Relaxed surfaces of AgAl3As2Te2 (P-4m2)

Miller indices refer to the conventional cell with roughly a = 4.2 Å, c = 12.5 Å. A slab's termination, or an adsorbate's site, needn't be the most stable one. Unless it was free, the lattice is the bulk crystal's, which may come from another functional.

A (114) slab (8 Ag, 24 Al, 16 As and 16 Te atoms), relaxed in r2SCAN+rVV10 with the first 22 atoms held:
64
Lattice="5.8311 0 0 0 16.9996 0 0 0 29.7148" pbc="T T F"
As 1.458 11.496 11.791
Te 1.458 7.329 11.869
Al 0 9.496 11.908
Te 4.373 0.668 13.603
Al 2.916 15.501 13.564
As 4.373 13.501 13.681
Ag 2.916 2.999 13.797
Al 2.916 11.498 13.797
As 4.373 9.496 13.913
Te 4.373 5.329 13.991
Al 2.916 7.496 14.03
Al 0 13.501 15.685
Te 1.458 15.668 15.724
As 1.458 11.5 15.802
Ag 0 0.999 15.918
Al 0 9.498 15.918
As 1.458 7.496 16.034
Te 1.458 3.329 16.112
Al 0 5.495 16.151
Al 2.916 11.501 17.806
Te 4.373 13.667 17.845
As 4.373 9.5 17.924
Te 1.323 6.724 6.699
As 1.561 2.537 7.246
Te 1.696 11.507 7.434
As 1.606 15.538 7.425
Al 0.435 4.626 7.814
Al 0.414 0.567 8.015
Ag 0.564 9.002 7.964
Al 0.389 13.615 8.165
Ag 2.44 7.135 9.202
Al 2.897 2.559 9.305
Te 4.186 4.861 9.351
As 4.34 0.542 9.512
Al 2.912 15.511 9.519
Te 4.336 9.269 9.747
As 4.368 13.496 9.727
Al 2.928 11.467 9.76
Al 0.021 0.522 11.488
Te 1.439 2.72 11.504
Ag 5.752 5.029 11.599
As 1.482 15.51 11.563
Al 0.022 13.514 11.717
Al 2.938 7.483 17.997
Ag 2.837 15.967 18.116
Te 4.355 1.277 18.211
Al 2.937 3.475 18.227
As 4.397 5.486 18.152
As 1.452 7.501 19.988
Al 0.012 9.529 19.955
Te 1.42 11.727 19.968
As 1.425 3.455 20.203
Al 5.828 5.486 20.196
Al 5.813 1.438 20.41
Te 1.27 16.135 20.364
Ag 5.356 13.861 20.513
Al 3.304 7.382 21.55
Al 3.33 3.43 21.7
Ag 3.479 11.995 21.751
Al 3.351 16.371 21.901
As 4.521 5.459 22.29
Te 4.612 9.49 22.28
As 4.477 1.46 22.469
Te 4.238 14.273 23.016
